Relaxed structures: Fm-3m CaF2(110) on P21/c LaTaO4(001)

2 cells of CaF2(110) on 1 of LaTaO4(001), with [001] along [010]; the film is strained by +2.5% and −0.8% in the plane and −0.4% along its normal. The learned potential PET-MAD placed the film on the substrate, for up to three pairs of terminations. DFT then relaxed up to 6 Å on each side of the interface, with the rest of the substrate held and the rest of the film rigid, and the same atoms of each slab alone.

The interface (20 Ca, 40 F, 10 La, 40 O and 10 Ta atoms), relaxed in r2SCAN+rVV10:
120
Lattice="5.5612 0 0 0 7.6174 0 0 0 50.4" pbc="T T F"
O 4.674 6.213 6.638
La 1.226 5.047 7.017
O 2.657 2.759 7.199
O 0.158 3.07 7.498
O 2.252 7.516 7.576
Ta 1.396 1.602 7.932
Ta 4.119 6.748 8.314
O 5.136 0.768 8.439
O 2.813 5.225 8.704
O 5.516 5.518 8.959
La 4.088 3.267 9.19
O 1.989 1.871 9.67
O 3.739 7.113 10.454
La 1.544 5.932 10.756
O 0.052 3.439 11.043
O 2.677 3.899 11.308
O 0.508 0.638 11.638
Ta 1.48 2.319 11.623
O 3.252 1.579 12.246
Ta 4.26 7.521 12.316
O 5.469 5.933 12.56
O 2.836 6.33 12.799
La 4.29 3.959 13.111
O 0.921 2.684 13.449
O 4.64 0.298 14.242
La 1.271 6.64 14.58
O 2.725 4.269 14.891
O 0.092 4.666 15.131
O 2.31 1.403 15.444
Ta 1.301 3.078 15.374
Ta 4.082 0.676 16.138
O 5.09 2.352 16.068
O 2.873 6.706 16.382
O 5.506 7.103 16.621
La 4.052 4.732 16.933
O 1.86 3.456 17.271
O 3.702 1.071 18.064
La 1.509 7.413 18.402
O 0.056 5.042 18.714
O 2.689 5.439 18.953
Ta 1.479 3.851 19.196
O 0.471 2.175 19.267
Ta 4.251 1.444 19.949
O 3.282 3.132 19.905
O 5.461 7.498 20.218
O 2.808 0.312 20.449
La 4.313 5.484 20.738
O 0.898 4.195 21.058
O 4.626 1.773 21.989
La 1.293 0.544 22.305
O 2.704 5.843 22.429
O 0.075 6.171 22.755
O 2.333 2.912 23.025
Ta 1.345 4.591 23.019
Ta 4.1 2.176 23.814
O 5.093 3.854 23.836
O 2.842 0.626 24.178
O 5.453 1 24.444
La 4.076 6.277 24.495
O 1.98 5.069 24.719
F 3.373 2.686 25.782
Ca 1.544 0.9 26.206
F 0.083 6.476 26.459
F 2.906 6.652 26.706
F 0.543 2.809 26.772
Ca 1.572 4.732 26.787
F 3.024 1.046 28.329
F 0.266 0.797 28.399
Ca 4.524 2.745 28.409
F 3.084 4.573 28.421
Ca 4.407 6.655 28.458
F 0.203 4.767 28.585
Ca 1.679 0.903 30.298
F 0.306 2.772 30.325
F 3.045 6.61 30.302
F 3.093 2.792 30.369
Ca 1.679 4.688 30.388
F 0.283 6.63 30.388
F 0.295 0.895 32.253
F 3.075 0.895 32.253
Ca 4.465 2.799 32.253
F 0.295 4.704 32.253
F 3.075 4.704 32.253
Ca 4.465 6.608 32.253
Ca 1.685 0.895 34.163
F 0.295 2.799 34.163
F 3.075 2.799 34.163
Ca 1.685 4.704 34.163
F 0.295 6.608 34.163
F 3.075 6.608 34.163
F 0.295 0.895 36.073
F 3.075 0.895 36.073
Ca 4.465 2.799 36.073
F 0.295 4.704 36.073
F 3.075 4.704 36.073
Ca 4.465 6.608 36.073
Ca 1.685 0.895 37.983
F 0.295 2.799 37.983
F 3.075 2.799 37.983
Ca 1.685 4.704 37.983
F 0.295 6.608 37.983
F 3.075 6.608 37.983
F 0.299 0.894 39.903
F 3.074 0.893 39.903
Ca 4.466 2.8 39.864
F 0.299 4.702 39.903
F 3.074 4.702 39.903
Ca 4.466 6.608 39.864
F 0.3 2.797 41.776
F 3.065 2.796 41.777
F 0.3 6.606 41.776
F 3.065 6.605 41.777
Ca 1.684 0.892 41.89
Ca 1.684 4.701 41.89
Ca 4.465 2.796 43.533
Ca 4.465 6.605 43.533
F 0.21 0.893 43.726
F 3.16 0.891 43.731
F 0.21 4.701 43.726
F 3.16 4.7 43.731

The strained slab of Fm-3m CaF2(110) alone (20 Ca and 40 F atoms), relaxed in r2SCAN+rVV10:
60
Lattice="5.5612 0 0 0 7.6174 0 0 0 30.24" pbc="T T F"
F 0.386 2.813 6.527
F 3.007 2.813 6.528
F 0.386 6.622 6.527
F 3.007 6.622 6.528
Ca 1.697 0.909 6.703
Ca 1.697 4.718 6.703
Ca 4.477 2.814 8.358
Ca 4.477 6.622 8.358
F 0.299 0.909 8.466
F 3.094 0.909 8.466
F 0.299 4.718 8.466
F 3.094 4.718 8.466
F 0.304 2.814 10.341
F 3.088 2.814 10.341
F 0.304 6.623 10.341
F 3.088 6.623 10.341
Ca 1.696 0.91 10.377
Ca 1.696 4.719 10.377
F 0.306 0.911 12.255
F 3.087 0.911 12.255
Ca 4.477 2.815 12.255
F 0.306 4.719 12.255
F 3.087 4.719 12.255
Ca 4.477 6.624 12.255
Ca 1.696 0.911 14.165
F 0.306 2.815 14.165
F 3.087 2.815 14.165
Ca 1.696 4.719 14.165
F 0.306 6.624 14.165
F 3.087 6.624 14.165
F 0.306 0.911 16.075
F 3.087 0.911 16.075
Ca 4.477 2.815 16.075
F 0.306 4.719 16.075
F 3.087 4.719 16.075
Ca 4.477 6.624 16.075
Ca 1.696 0.911 17.985
F 0.306 2.815 17.985
F 3.087 2.815 17.985
Ca 1.696 4.719 17.985
F 0.306 6.624 17.985
F 3.087 6.624 17.985
F 0.31 0.909 19.905
F 3.086 0.909 19.905
Ca 4.478 2.816 19.866
F 0.31 4.718 19.905
F 3.086 4.718 19.905
Ca 4.478 6.624 19.866
F 0.312 2.813 21.777
F 3.076 2.812 21.779
F 0.312 6.622 21.777
F 3.076 6.621 21.779
Ca 1.696 0.908 21.892
Ca 1.696 4.717 21.892
Ca 4.476 2.812 23.534
Ca 4.476 6.621 23.534
F 0.221 0.908 23.728
F 3.172 0.907 23.733
F 0.221 4.717 23.728
F 3.172 4.716 23.733
